Relaxed surfaces of HfPt6Sn (P4/mmm)

Miller indices refer to the conventional cell with roughly a = 4.0 Å, c = 8.0 Å. A slab's termination, or an adsorbate's site, needn't be the most stable one. Unless it was free, the lattice is the bulk crystal's, which may come from another functional.

A (001) slab (HfPt6Sn), relaxed in RPBE with the first 4 atoms held:
8
Lattice="4.0668 0 0 0 4.0668 0 0 0 21.0827" pbc="T T F"
Sn 0 0 6.098
Pt 2.033 2.033 6.363
Pt 2.033 0 8.348
Pt 0 2.033 8.348
Pt 2.033 2.033 10.323
Hf 0 0 10.404
Pt 2.033 0 12.262
Pt 0 2.033 12.262

A (001) slab (HfPt6Sn), relaxed in RPBE with the first 4 atoms held:
8
Lattice="4.0668 0 0 0 4.0668 0 0 0 21.0827" pbc="T T F"
Pt 2.033 0 6.345
Pt 0 2.033 6.345
Hf 0 0 8.242
Pt 2.033 2.033 8.242
Pt 2.033 0 10.258
Pt 0 2.033 10.258
Pt 2.033 2.033 12.24
Sn 0 0 12.495

A (001) slab with H added as an adsorbate (HHf2Pt12Sn2), relaxed in RPBE with the first 8 atoms held:
17
Lattice="4.0668 4.0668 0 -4.0668 4.0668 0 0 0 21.0827" pbc="T T F"
Pt 0 2.033 6.345
Pt -2.033 4.067 6.345
Pt 2.033 4.067 6.345
Pt 0 6.1 6.345
Hf 0 0 8.242
Pt -2.033 2.033 8.242
Pt 2.033 2.033 8.242
Hf 0 4.067 8.242
Pt 0.02 2.033 10.263
Pt 2.033 4.046 10.263
Pt -2.034 4.086 10.263
Pt -0.021 6.1 10.263
Pt 2.032 6.099 12.202
Pt 2.031 2.031 12.425
Sn -0.001 4.066 12.47
Sn 4.064 4.064 12.47
H 2.028 2.028 14.026

A (001) slab with H added as an adsorbate (HHf2Pt12Sn2), relaxed in RPBE with the first 8 atoms held:
17
Lattice="4.0668 4.0668 0 -4.0668 4.0668 0 0 0 21.0827" pbc="T T F"
Sn 0 0 6.098
Sn 0 4.067 6.098
Pt -2.033 2.033 6.363
Pt 2.033 2.033 6.363
Pt 0 2.033 8.348
Pt -2.033 4.067 8.348
Pt 2.033 4.067 8.348
Pt 0 6.1 8.348
Pt -2.025 2.042 10.322
Pt 2.001 2.001 10.322
Hf 0.005 4.071 10.398
Hf 4.053 4.053 10.388
Pt 2.047 4.059 12.247
Pt -0.008 6.113 12.247
Pt 0.04 2.047 12.316
Pt -2.02 4.107 12.316
H -1.283 2.784 13.224

A (001) slab with S added as an adsorbate (Hf2Pt12SSn2), relaxed in RPBE with the first 8 atoms held:
17
Lattice="4.0668 4.0668 0 -4.0668 4.0668 0 0 0 21.0827" pbc="T T F"
Sn 0 0 6.098
Sn 0 4.067 6.098
Pt -2.033 2.033 6.363
Pt 2.033 2.033 6.363
Pt 0 2.033 8.348
Pt -2.033 4.067 8.348
Pt 2.033 4.067 8.348
Pt 0 6.1 8.348
Pt 2.033 2.033 10.228
Hf 0 0 10.397
Pt -2.033 2.034 10.376
Hf 0 4.067 10.397
Pt -0.008 2.033 12.327
Pt -2.033 4.059 12.327
Pt 2.034 4.075 12.328
Pt 0.008 6.1 12.328
S 2.034 2.034 13.624
